Relaxed point defects in CaMg9Si10As20 (P21)

Each is one defect in a periodic cell, named by the atoms that it adds and removes. Nearby atoms may have rearranged, and its site needn't be the most stable one. Unless it was free, the lattice is the bulk crystal's, which may come from another functional.

One interstitial As atom (As81Ca4Mg36Si40, charge +1), loosely relaxed in r2SCAN:
161
Lattice="0 13.1951 0 2.6472 0 15.8804 18.1685 0 0.0055" pbc="T T T"
Mg 7.947 0.075 0.038
As 7.766 2.655 0.135
Mg 8.012 6.631 0.174
As 7.635 9.27 0.219
As 2.928 12.531 0.22
As 2.893 5.704 0.314
Mg 3.157 9.922 0.421
Mg 3.243 3.073 0.618
Si 0.746 0.036 0.733
As 0.743 2.389 0.738
As 0.78 8.964 0.744
Si 0.767 6.578 0.809
As 12.036 9.004 1.541
As 12.047 2.405 1.554
Si 14.215 3.303 1.597
As 14.013 5.67 1.644
Si 11.874 6.639 1.648
Si 14.193 9.938 1.593
As 14.032 12.299 1.594
Si 11.883 0.04 1.651
Ca 4.734 6.785 2.17
Si 7.204 3.336 2.334
Si 6.951 10.056 2.359
As 7.302 5.672 2.49
As 7.325 12.469 2.454
As 4.944 2.59 2.695
As 4.647 9.607 2.723
Ca 3.131 12.148 2.901
Mg 18.053 3.287 3.035
As 18.239 5.889 2.978
Mg 18.041 9.828 3.04
As 18.32 12.477 2.996
As 15.53 2.605 3.423
Mg 15.726 6.617 3.387
As 15.502 9.229 3.415
Mg 15.741 13.187 3.377
As 5.454 0.347 3.609
As 10.947 5.991 3.72
As 10.997 12.497 3.703
Mg 11.104 3.37 3.795
As 8.525 9.046 3.813
Mg 11.044 9.876 3.802
As 8.677 2.42 3.901
Si 8.709 6.661 4.046
Si 8.824 0.057 4.096
As 3.62 5.665 4.628
As 1.654 2.404 4.782
Si 3.841 3.314 4.76
Si 1.436 6.533 4.8
As 1.601 8.898 4.816
Si 3.723 9.852 4.943
Si 1.3 0.059 5.017
Si 14.802 3.345 5.543
Si 14.797 9.926 5.551
As 14.908 5.709 5.674
As 14.883 12.297 5.653
Mg 12.466 0.028 5.762
Mg 12.47 6.621 5.781
As 3.203 11.995 5.792
As 12.572 2.642 5.863
As 12.563 9.224 5.875
Mg 7.744 9.899 6.14
Mg 7.75 3.339 6.152
As 7.929 5.958 6.165
As 8.011 12.505 6.187
Mg 5.517 0.088 6.355
Mg 5.339 6.502 6.462
As 5.215 2.66 6.555
As 5.24 9.132 6.563
As 18.652 5.89 6.888
Mg 18.827 9.941 7.048
As 18.449 12.55 7.003
As 16.304 2.425 7.065
Mg 18.798 3.277 7.052
As 16.339 9.008 7.055
Si 16.416 6.632 7.213
Si 16.247 0.072 7.287
As 9.437 2.403 7.925
Si 11.58 3.343 7.894
As 9.429 9.008 7.924
Si 11.585 9.933 7.904
Si 9.325 0.035 7.999
As 11.414 5.706 7.969
Si 9.265 6.644 7.998
As 11.473 12.302 7.98
Si 4.456 3.347 8.683
Si 4.501 9.958 8.657
As 4.64 12.341 8.703
As 4.492 5.716 8.789
Mg 2.123 13.141 8.848
Mg 2.034 6.644 8.906
As 2.25 2.584 9.017
As 2.28 9.261 9.025
Mg 15.441 3.32 9.329
Mg 15.395 9.929 9.288
As 15.657 5.93 9.354
As 15.586 12.525 9.425
As 12.916 2.632 9.71
As 12.897 9.203 9.731
Mg 13.083 0.019 9.817
Mg 13.112 6.594 9.756
As 8.26 5.928 10.014
As 8.314 12.538 10.015
Mg 8.396 3.321 10.121
Mg 8.39 9.93 10.12
As 5.967 2.41 10.207
As 5.967 9.014 10.217
Si 6.074 0.041 10.306
Si 6.026 6.647 10.297
As 17.37 8.939 10.683
As 17.294 2.33 10.886
Si 19.417 3.283 11.053
As 19.206 5.653 11.121
Si 17.078 6.652 11.091
Si 19.443 9.939 11.061
As 19.222 12.293 11.096
Si 17.045 0.008 11.155
Si 12.145 3.311 11.839
Si 12.087 9.921 11.836
As 12.259 5.677 12.043
Mg 9.784 0.026 12.084
Mg 9.783 6.577 12.093
As 12.214 12.275 12.073
As 9.91 2.647 12.175
As 9.871 9.199 12.16
As 5.295 5.906 12.417
As 5.315 12.516 12.41
Mg 5.092 3.299 12.481
Mg 5.091 9.896 12.488
As 2.574 2.593 12.903
Mg 2.765 6.571 12.871
As 2.57 9.188 12.908
Mg 2.773 13.174 12.878
As 16.064 6.237 13.215
As 16.038 12.493 13.184
As 13.622 2.339 13.346
Ca 16.27 3.349 13.34
Ca 16.256 9.521 13.261
As 13.476 9.011 13.439
Si 13.799 13.181 13.547
Si 13.75 6.679 13.55
Si 6.665 0.043 14.176
As 6.854 2.398 14.215
Si 9.002 3.348 14.233
As 6.823 8.915 14.216
Si 8.957 9.905 14.211
Si 6.599 6.545 14.263
As 8.789 12.269 14.307
As 8.794 5.706 14.375
Si 20.072 3.323 15.068
Si 20.085 9.907 15.086
As 20.054 5.688 15.16
As 20.015 12.274 15.162
Mg 17.571 13.157 15.213
Mg 17.639 6.599 15.332
As 17.913 2.548 15.519
As 17.92 9.175 15.543
Mg 12.952 3.292 15.663
As 13.161 5.91 15.716
As 13.133 12.529 15.739
Mg 12.854 9.931 15.765

One interstitial As atom (As81Ca4Mg36Si40, charge +3), loosely relaxed in r2SCAN:
161
Lattice="0 13.1951 0 2.6472 0 15.8804 18.1685 0 0.0055" pbc="T T T"
Mg 7.975 0.045 0.147
As 2.725 5.507 0.099
As 7.727 2.659 0.166
Mg 8.177 6.474 0.241
As 7.622 9.113 0.235
As 2.885 12.672 0.361
Mg 3.184 2.243 0.574
Mg 3.096 10.083 0.651
As 0.643 2.391 0.804
As 0.758 8.997 0.77
Si 0.625 0.032 0.852
Si 0.719 6.636 0.855
Ca 5.127 7.227 1.1
As 12.031 2.374 1.573
Si 14.194 3.291 1.611
As 12.022 8.984 1.561
Si 14.175 9.927 1.603
As 14.009 12.285 1.624
Si 11.856 0.01 1.659
As 14.026 5.658 1.651
Si 11.893 6.622 1.663
Si 7.133 3.42 2.321
As 3.07 4.658 2.413
Si 7.048 10.005 2.377
As 7.323 12.349 2.481
As 7.108 5.752 2.56
As 4.794 2.805 2.708
As 4.709 9.562 2.724
Ca 4.551 12.709 2.665
As 18.241 5.948 3.041
As 18.261 12.477 3.044
Mg 18.023 3.33 3.103
Mg 18.017 9.866 3.075
As 15.515 2.601 3.433
Mg 15.68 6.622 3.419
As 15.488 9.221 3.42
Mg 15.71 13.182 3.411
As 10.924 5.922 3.697
As 10.966 12.525 3.734
Mg 11.042 3.307 3.8
Mg 11.049 9.903 3.815
As 8.561 2.405 3.871
As 8.563 9.009 3.859
Si 8.708 6.644 4.014
Si 8.756 0.033 4.071
As 3.621 5.676 4.641
Si 1.372 0.015 4.907
As 1.597 2.382 4.858
Si 3.767 3.236 4.897
Si 1.412 6.659 4.862
As 1.591 9.014 4.853
Si 3.731 9.958 4.863
As 3.474 12.256 5.241
Si 14.784 3.323 5.551
Si 14.774 9.915 5.551
As 14.903 5.686 5.699
As 14.873 12.278 5.691
Mg 12.455 0.025 5.784
Mg 12.451 6.602 5.76
As 12.549 2.635 5.865
As 12.546 9.211 5.879
Mg 7.741 9.92 6.15
Mg 7.78 3.328 6.162
As 7.989 5.926 6.153
As 7.945 12.531 6.182
Mg 5.511 6.633 6.48
As 5.207 9.219 6.539
Mg 5.46 0.025 6.631
As 5.243 2.633 6.59
As 18.65 5.902 6.904
As 18.552 12.529 6.939
As 16.288 2.386 7.069
Mg 18.744 3.284 7.115
As 16.292 8.998 7.074
Mg 18.753 9.915 7.118
Si 16.399 6.634 7.23
Si 16.326 0.022 7.263
As 9.432 2.393 7.941
Si 11.578 3.33 7.902
As 9.412 8.996 7.932
Si 11.564 9.92 7.907
Si 9.283 0.029 8.01
As 11.427 5.695 7.971
Si 9.285 6.635 8.005
As 11.425 12.286 7.979
Si 4.449 3.322 8.712
As 4.502 5.703 8.732
Si 4.478 9.93 8.686
As 4.524 12.296 8.841
Mg 2.033 6.632 8.928
Mg 2.043 13.182 8.896
As 2.236 2.607 9.049
As 2.263 9.238 9.046
Mg 15.425 3.292 9.328
Mg 15.366 9.928 9.31
As 15.668 5.902 9.362
As 15.616 12.519 9.404
As 12.906 2.602 9.715
Mg 13.127 6.585 9.748
As 12.869 9.191 9.743
Mg 13.086 13.183 9.79
As 8.266 5.904 10.016
As 8.28 12.533 10.042
Mg 8.387 3.298 10.132
Mg 8.381 9.929 10.12
As 5.953 2.385 10.241
As 5.962 8.997 10.239
Si 6.041 6.639 10.263
Si 6.041 0.011 10.355
As 17.359 8.934 10.682
As 17.294 2.309 10.872
Si 19.4 3.282 11.089
As 19.204 5.645 11.134
Si 17.079 6.649 11.093
Si 19.428 9.932 11.079
As 19.206 12.28 11.13
Si 17.032 13.184 11.169
Si 12.147 3.286 11.842
Si 12.061 9.905 11.848
As 12.269 5.652 12.032
Mg 9.769 0.002 12.13
Mg 9.819 6.58 12.066
As 12.204 12.26 12.06
As 9.906 2.632 12.176
As 9.831 9.191 12.172
As 5.267 5.898 12.401
Mg 5.06 3.281 12.499
Mg 5.074 9.837 12.534
As 5.286 12.458 12.461
As 2.562 2.586 12.931
Mg 2.724 6.589 12.881
As 2.55 9.188 12.93
Mg 2.751 13.165 12.899
As 16.065 6.218 13.204
As 16.028 12.486 13.196
Ca 16.244 3.325 13.322
Ca 16.23 9.517 13.264
As 13.6 2.305 13.36
Si 13.755 6.663 13.534
As 13.45 8.989 13.45
Si 13.785 13.15 13.549
As 6.87 2.357 14.154
Si 9.009 3.321 14.232
Si 6.668 6.572 14.153
Si 8.971 9.872 14.249
Si 6.66 13.186 14.197
As 8.838 5.699 14.371
As 6.792 8.943 14.405
As 8.792 12.237 14.392
Si 20.031 3.317 15.082
Si 20.055 9.904 15.099
As 20.062 5.694 15.187
As 20.017 12.264 15.176
Mg 17.555 13.139 15.238
Mg 17.615 6.597 15.326
As 17.875 2.546 15.519
As 17.898 9.169 15.548
Mg 12.955 3.231 15.68
As 13.267 5.833 15.7
As 13.116 12.494 15.736
Mg 12.837 9.889 15.785

One interstitial As atom (As81Ca4Mg36Si40, charge -1), loosely relaxed in r2SCAN:
161
Lattice="0 13.1951 0 2.6472 0 15.8804 18.1685 0 0.0055" pbc="T T T"
Mg 10.002 3.097 0.104
Mg 7.935 6.559 0.095
As 7.693 9.146 0.108
As 7.375 2.64 0.251
As 2.922 5.977 0.301
Mg 2.957 3.41 0.355
Mg 8.057 0.076 0.519
As 3.036 12.549 0.479
As 0.681 2.377 0.74
As 0.811 9.039 0.715
Mg 3.275 9.938 0.674
Si 0.809 0.013 0.835
Si 0.755 6.677 0.77
As 12.107 8.849 1.413
As 14.137 12.215 1.537
As 12.135 2.298 1.555
Si 14.282 3.23 1.627
As 14.038 5.591 1.622
Si 11.872 6.493 1.622
Si 14.255 9.851 1.59
Si 11.982 13.108 1.667
Si 6.55 3.637 2.276
Si 7.034 9.736 2.306
Ca 4.988 0.444 2.417
As 7.122 5.901 2.448
As 4.227 3.257 2.577
As 4.775 9.133 2.683
As 7.312 12.005 2.679
Ca 4.302 6.256 2.785
Mg 18.079 3.315 3.036
As 18.311 5.933 2.969
Mg 18.062 9.899 3.002
As 18.27 12.506 3
As 9.257 1.723 3.091
Mg 15.755 6.55 3.386
As 15.541 9.163 3.437
Mg 15.752 13.16 3.384
As 15.582 2.58 3.481
As 10.915 5.823 3.692
Mg 11.147 9.557 3.725
As 11.286 12.128 3.703
As 8.613 8.884 3.828
As 7.058 2.141 3.926
Mg 11.203 3.214 3.872
Si 8.684 6.547 4.032
Si 9.075 12.814 4.013
Si 3.818 9.975 4.665
As 3.635 12.347 4.676
Si 1.454 0.017 4.821
Si 3.595 3.408 4.842
As 1.627 9.063 4.786
As 1.497 2.382 4.866
Si 1.367 6.705 4.868
As 3.359 5.644 5.464
Si 14.844 3.298 5.608
Si 14.8 9.901 5.553
As 14.877 5.667 5.673
As 14.933 12.272 5.69
Mg 12.429 6.524 5.755
Mg 12.493 13.147 5.792
As 12.593 9.13 5.902
As 12.628 2.566 5.951
Mg 7.742 9.908 6.07
As 8.02 12.516 6.14
Mg 7.606 3.302 6.157
As 7.921 5.874 6.171
Mg 5.437 0.032 6.397
As 5.19 9.275 6.472
As 5.063 2.644 6.564
Mg 5.452 6.684 6.602
As 18.51 5.987 6.895
As 18.66 12.493 6.883
Mg 18.768 9.886 7.045
Mg 18.749 3.372 7.074
As 16.285 9.003 7.101
Si 16.428 0.012 7.247
As 16.324 2.388 7.171
Si 16.291 6.64 7.27
As 9.416 2.369 7.844
Si 11.564 3.297 7.937
As 9.403 8.972 7.892
Si 11.563 9.878 7.894
As 11.409 5.664 7.977
Si 9.255 6.604 7.987
As 11.446 12.248 7.991
Si 9.295 13.192 8.002
Si 4.47 9.962 8.619
Si 4.34 3.356 8.686
As 4.566 12.335 8.722
As 4.495 5.733 8.828
Mg 2.021 6.631 8.846
Mg 2.077 0.016 8.872
As 2.249 9.252 9.008
As 2.125 2.64 9.079
Mg 15.383 9.947 9.333
Mg 15.426 3.267 9.441
As 15.591 5.898 9.41
As 15.664 12.538 9.388
As 12.879 9.179 9.736
As 12.876 2.576 9.779
Mg 13.067 6.567 9.795
Mg 13.111 13.158 9.794
As 8.252 5.914 10.011
As 8.281 12.561 10.049
Mg 8.355 3.3 10.053
Mg 8.368 9.95 10.08
As 5.907 2.415 10.157
As 5.95 9.014 10.171
Si 6.027 0.047 10.318
Si 6.02 6.646 10.337
As 17.308 8.98 10.794
Si 19.418 9.954 11.045
Si 19.309 3.338 11.118
As 19.175 5.707 11.098
Si 17.038 6.669 11.113
As 19.197 12.321 11.113
Si 17.016 0.034 11.204
As 17.155 2.407 11.224
Si 12.043 9.889 11.837
Si 12.04 3.253 11.891
As 12.201 5.624 12.062
Mg 9.759 6.619 12.071
As 12.216 12.245 12.064
As 9.789 2.619 12.152
As 9.809 9.247 12.151
Mg 9.76 13.189 12.192
Mg 5.064 3.352 12.418
As 5.292 5.969 12.46
Mg 5.101 9.907 12.46
As 5.319 12.51 12.454
Mg 2.799 0.02 12.848
As 2.561 2.636 12.876
Mg 2.742 6.603 12.856
As 2.573 9.218 12.873
As 16.031 6.213 13.234
As 15.999 12.483 13.214
As 13.421 8.933 13.43
Ca 16.179 9.515 13.368
As 13.323 2.282 13.571
Si 13.7 6.597 13.578
Si 13.748 13.152 13.594
Ca 15.942 3.344 13.678
As 6.72 2.374 14.174
Si 8.841 3.343 14.199
Si 6.623 6.714 14.247
Si 8.96 9.974 14.241
Si 6.635 0.005 14.308
As 8.749 5.711 14.287
As 6.797 9.071 14.27
As 8.842 12.343 14.498
Si 20.055 3.307 15.054
Si 20.132 9.95 15.061
As 20.143 12.306 15.141
As 20.058 5.685 15.152
Mg 17.665 13.123 15.172
Mg 17.645 6.583 15.318
As 17.918 2.514 15.517
As 17.989 9.152 15.527
As 13.122 5.745 15.729
Mg 12.842 9.878 15.77
As 13.152 12.465 15.792

One interstitial As atom (As81Ca4Mg36Si40, charge -3), loosely relaxed in r2SCAN:
161
Lattice="0 13.1951 0 2.6472 0 15.8804 18.1685 0 0.0055" pbc="T T T"
Mg 7.96 6.523 0.141
Mg 7.802 0.394 0.172
As 7.722 9.161 0.157
Mg 3.226 3.186 0.413
As 2.973 5.819 0.403
As 2.965 12.444 0.405
As 0.768 2.362 0.721
As 5.749 2.477 0.734
Mg 3.292 9.85 0.712
Si 0.813 6.592 0.825
As 0.816 8.969 0.753
Si 0.792 13.185 0.858
As 12.065 9.02 1.512
Si 11.863 0.01 1.617
As 12.094 2.384 1.617
Si 11.928 6.656 1.636
Si 14.217 9.938 1.628
As 14.034 12.297 1.626
Si 14.243 3.282 1.68
As 14.063 5.664 1.669
Si 7.682 3.296 1.784
Si 7.019 9.872 2.316
As 7.289 5.563 2.443
As 7.241 12.232 2.43
Ca 4.679 0.35 2.451
As 4.801 9.057 2.742
As 4.15 3.076 2.936
Ca 4.469 5.937 2.862
As 18.29 5.884 3.011
Mg 18.063 9.887 3.032
As 18.229 12.495 3.029
Mg 18.218 3.257 3.08
Mg 15.723 0.022 3.416
Mg 15.765 6.58 3.435
As 15.617 2.641 3.468
As 15.514 9.206 3.451
As 10.958 5.924 3.668
Mg 11.028 9.879 3.749
As 10.953 12.48 3.674
As 8.52 2.326 3.775
Mg 10.943 3.292 3.772
As 8.584 8.965 3.825
Si 8.717 6.596 3.953
Si 8.713 13.168 3.965
Si 3.769 9.92 4.71
As 1.577 9.024 4.848
As 3.524 12.279 4.811
Si 1.34 6.67 4.907
Si 1.348 13.164 4.923
Si 3.397 3.337 5.029
As 1.286 2.317 5.158
Si 14.728 3.301 5.554
As 3.3 5.639 5.571
Si 14.744 9.929 5.556
As 14.808 5.675 5.689
Mg 12.391 6.615 5.742
As 14.844 12.299 5.7
Mg 12.392 0.01 5.751
As 12.47 2.622 5.822
As 12.505 9.226 5.854
Mg 7.561 3.283 5.992
As 7.932 5.893 6.101
Mg 7.706 9.912 6.086
As 7.89 12.531 6.112
As 5.065 2.6 6.534
As 5.172 9.246 6.507
Mg 5.321 13.184 6.496
Mg 5.459 6.661 6.61
As 18.449 5.955 6.929
As 18.531 12.42 6.958
As 16.208 8.978 7.106
Mg 18.716 9.809 7.122
As 16.108 2.387 7.198
Si 16.322 0.014 7.283
Mg 18.548 3.327 7.322
Si 16.234 6.607 7.289
Si 11.448 3.323 7.847
As 9.272 2.426 7.873
As 11.372 5.694 7.945
As 9.347 8.985 7.918
Si 11.496 9.928 7.878
Si 9.188 0.046 7.968
Si 9.212 6.603 7.975
As 11.352 12.302 7.963
Si 4.518 3.293 8.689
Si 4.481 9.911 8.668
Mg 2.096 6.517 8.775
As 4.503 12.285 8.794
Mg 2.023 0.006 8.871
As 4.589 5.671 8.856
As 2.283 2.629 9.038
As 2.275 9.153 9.025
Mg 15.323 9.915 9.341
As 15.554 5.891 9.449
As 15.572 12.5 9.417
Mg 15.235 3.268 9.454
As 12.741 2.619 9.69
As 12.822 9.205 9.705
Mg 13.03 0.018 9.78
Mg 13.017 6.586 9.785
As 8.298 5.882 10.039
As 8.238 12.526 10.022
Mg 8.365 9.919 10.145
Mg 8.393 3.242 10.226
As 5.957 8.954 10.227
As 5.925 2.374 10.293
Si 5.987 0.002 10.368
Si 6.067 6.582 10.404
As 17.398 2.184 10.515
As 17.351 8.916 10.675
Si 19.42 3.263 11.052
As 19.204 5.639 11.075
Si 17.062 6.636 11.109
Si 19.454 9.869 11.059
As 19.224 12.223 11.101
Si 17.053 13.132 11.149
Si 12.06 9.943 11.827
Si 12.125 3.289 11.886
Mg 9.734 0.006 12.142
As 12.273 5.667 12.085
Mg 9.794 6.572 12.126
As 12.228 12.297 12.066
As 9.856 9.215 12.191
As 9.921 2.601 12.285
Mg 4.953 3.304 12.499
As 5.329 5.913 12.533
Mg 5.105 9.772 12.536
As 5.256 12.369 12.451
As 2.466 2.544 12.944
Mg 2.773 6.524 12.873
As 2.544 9.133 12.937
Mg 2.778 13.123 12.885
As 13.995 2.303 12.952
Ca 16.668 3.336 13.027
As 16.086 6.195 13.238
As 16.098 12.484 13.216
Ca 16.316 9.509 13.285
As 13.533 9.047 13.366
Si 13.853 0.001 13.545
Si 13.78 6.717 13.557
As 6.791 2.295 13.898
Si 6.547 0.024 14.241
As 8.842 5.599 14.32
As 6.839 8.95 14.324
Si 8.974 9.939 14.271
Si 6.702 6.572 14.355
As 8.748 12.3 14.379
Si 9.145 3.202 14.491
Si 20.021 3.277 15.136
Si 20.113 9.905 15.121
As 20.091 5.653 15.182
As 20.092 12.268 15.197
Mg 13.759 3.415 15.345
Mg 17.639 13.15 15.266
Mg 17.684 6.578 15.354
As 17.826 2.569 15.53
As 11.358 2.862 15.604
As 17.95 9.163 15.583
As 13.227 5.945 15.712
Mg 12.863 9.983 15.708
As 13.059 12.597 15.712

One interstitial As atom (As81Ca4Mg36Si40, charge +2, atomic moments summing to 0.5 μB), loosely relaxed in r2SCAN:
161
Lattice="0 13.1951 0 2.6472 0 15.8804 18.1685 0 0.0055" pbc="T T T"
As 2.693 5.47 0.003
Mg 7.968 0.053 0.153
As 7.728 2.667 0.174
Mg 8.144 6.463 0.25
As 7.613 9.108 0.235
As 2.89 12.701 0.388
Mg 3.154 2.442 0.629
Mg 3.096 10.104 0.65
Si 0.628 0.026 0.848
As 0.616 2.379 0.779
Si 0.734 6.605 0.829
As 0.768 8.975 0.757
Ca 5.061 7.134 1.16
As 12.032 2.373 1.582
Si 14.198 3.286 1.612
As 12.027 8.983 1.555
Si 14.181 9.927 1.607
As 14.014 12.286 1.624
Si 11.859 0.008 1.665
As 14.028 5.654 1.663
Si 11.894 6.619 1.665
Si 7.147 3.392 2.354
As 3.411 4.834 2.372
Si 7.045 10 2.375
As 7.327 12.344 2.488
As 7.125 5.733 2.585
As 4.839 2.77 2.736
As 4.712 9.556 2.716
Ca 4.552 12.753 2.684
As 18.254 5.941 3.025
As 18.258 12.456 3.037
Mg 18.065 3.337 3.082
Mg 18.033 9.839 3.065
As 15.537 2.607 3.429
Mg 15.714 6.617 3.411
As 15.493 9.218 3.424
Mg 15.72 13.185 3.408
As 10.937 5.924 3.702
As 10.975 12.511 3.737
Mg 11.066 3.312 3.812
Mg 11.048 9.892 3.81
As 8.609 2.399 3.885
As 8.565 9.003 3.855
Si 8.719 6.638 4.02
Si 8.766 0.03 4.075
As 1.592 2.364 4.844
As 3.581 5.644 4.831
As 1.6 8.985 4.849
Si 1.367 0.006 4.899
Si 3.749 3.25 4.887
Si 1.405 6.625 4.868
Si 3.736 9.943 4.854
As 3.463 12.236 5.253
Si 14.795 3.322 5.548
Si 14.777 9.917 5.551
As 14.902 5.687 5.687
As 14.875 12.282 5.689
Mg 12.457 0.022 5.785
Mg 12.458 6.605 5.759
As 12.561 2.63 5.873
As 12.549 9.214 5.88
Mg 7.745 9.916 6.143
Mg 7.764 3.324 6.156
As 7.981 5.927 6.153
As 7.95 12.526 6.183
Mg 5.484 6.63 6.455
As 5.214 9.226 6.537
Mg 5.459 0.015 6.627
As 5.232 2.611 6.572
As 18.623 5.898 6.911
As 18.549 12.511 6.933
As 16.295 2.388 7.072
Mg 18.757 3.283 7.089
As 16.288 8.996 7.078
Mg 18.757 9.898 7.101
Si 16.383 6.63 7.232
Si 16.331 0.023 7.261
As 9.427 2.399 7.942
Si 11.577 3.331 7.903
As 9.415 8.995 7.929
Si 11.564 9.922 7.907
Si 9.28 0.034 8.013
As 11.432 5.697 7.966
Si 9.286 6.631 7.996
As 11.423 12.289 7.981
Si 4.457 3.322 8.69
As 4.507 5.704 8.708
Si 4.479 9.937 8.677
As 4.521 12.302 8.845
Mg 2.04 6.623 8.908
Mg 2.039 13.188 8.882
As 2.239 2.612 9.032
As 2.264 9.234 9.035
Mg 15.423 3.293 9.327
Mg 15.366 9.932 9.31
As 15.651 5.905 9.367
As 15.613 12.521 9.4
As 12.903 2.606 9.72
As 12.87 9.195 9.744
Mg 13.114 6.587 9.759
Mg 13.083 13.186 9.794
As 8.263 5.909 10.005
As 8.276 12.535 10.045
Mg 8.379 3.302 10.137
Mg 8.376 9.93 10.115
As 5.942 2.394 10.249
Si 6.032 6.637 10.237
As 5.958 8.998 10.228
Si 6.036 0.02 10.362
As 17.357 8.935 10.682
As 17.295 2.307 10.865
Si 19.403 3.282 11.073
As 19.198 5.647 11.117
Si 17.072 6.65 11.091
Si 19.431 9.926 11.069
As 19.209 12.278 11.12
Si 17.034 13.181 11.164
Si 12.134 3.285 11.849
Si 12.056 9.908 11.849
As 12.252 5.653 12.04
Mg 9.76 0.004 12.139
Mg 9.795 6.58 12.079
As 12.201 12.263 12.063
As 9.892 2.634 12.191
As 9.825 9.198 12.173
As 5.27 5.911 12.358
Mg 5.064 3.298 12.515
Mg 5.081 9.836 12.535
As 5.29 12.462 12.47
As 2.556 2.592 12.922
Mg 2.727 6.571 12.875
As 2.55 9.177 12.922
Mg 2.755 13.169 12.893
As 16.058 6.227 13.208
As 16.028 12.481 13.191
Ca 16.238 3.336 13.305
Ca 16.233 9.513 13.263
As 13.599 2.307 13.361
As 13.45 8.994 13.449
Si 13.744 6.665 13.538
Si 13.785 13.151 13.553
Si 6.611 6.577 14.148
Si 6.648 0.002 14.225
As 6.854 2.365 14.192
Si 8.991 3.336 14.248
Si 8.958 9.874 14.253
As 8.8 5.712 14.375
As 6.782 8.946 14.415
As 8.784 12.241 14.399
Si 20.007 3.314 15.072
Si 20.064 9.896 15.095
As 20.033 5.689 15.176
As 20.024 12.256 15.168
Mg 17.562 13.133 15.233
Mg 17.602 6.597 15.336
As 17.849 2.544 15.506
As 17.902 9.169 15.55
Mg 12.952 3.232 15.686
As 13.251 5.84 15.707
As 13.116 12.495 15.741
Mg 12.823 9.887 15.789
